Relaxed structures from a DFT study of gaseous GeMe3(iPr); name: isopropyltrimethylgermane

They can include metastable forms and fragments. An ion may have rearranged or come apart. Learned potentials proposed many of the starting structures.

The neutral form of GeMe3(iPr) (6 C, 1 Ge and 16 H atoms, singlet), relaxed in ωB97X-D3(BJ):
23
pbc="F F F"
Ge 0.126 0.684 0.25
C -1.342 1.971 0.154
H -2.099 1.757 0.925
H -1.834 1.938 -0.83
H -0.969 2.994 0.315
C 1.041 0.876 1.967
H 0.364 0.63 2.799
H 1.39 1.912 2.104
H 1.916 0.212 2.025
C 1.39 1.037 -1.2
H 2.237 0.335 -1.165
H 0.902 0.94 -2.182
H 1.791 2.059 -1.118
C 0.536 -2.181 0.202
C -0.584 -1.142 0.08
C -1.367 -1.309 -1.226
H 0.14 -3.209 0.138
H 1.076 -2.093 1.158
H 1.275 -2.065 -0.608
H -1.281 -1.276 0.927
H -1.791 -2.325 -1.314
H -2.201 -0.594 -1.299
H -0.716 -1.151 -2.103

The cation of GeMe3(iPr) (6 C, 1 Ge and 16 H atoms, charge +1, doublet), relaxed in ωB97X-D3(BJ):
23
pbc="F F F"
Ge 0.5 -0.83 0.157
C -1.184 -1.759 0.246
H -0.95 -2.829 0.378
H -1.759 -1.649 -0.683
H -1.784 -1.43 1.104
C 1.467 -0.598 1.805
H 0.794 -0.433 2.657
H 2.192 0.226 1.735
H 2.031 -1.528 1.985
C 1.578 -1.106 -1.413
H 0.963 -1.244 -2.313
H 2.286 -0.279 -1.566
H 2.164 -2.025 -1.248
C -1.061 1.669 0.986
C -0.228 1.341 -0.209
C -0.862 1.318 -1.561
H -2.026 1.142 0.984
H -0.539 1.505 1.939
H -1.289 2.754 0.935
H 0.821 1.679 -0.173
H -1.11 2.368 -1.822
H -1.81 0.761 -1.573
H -0.192 0.947 -2.349
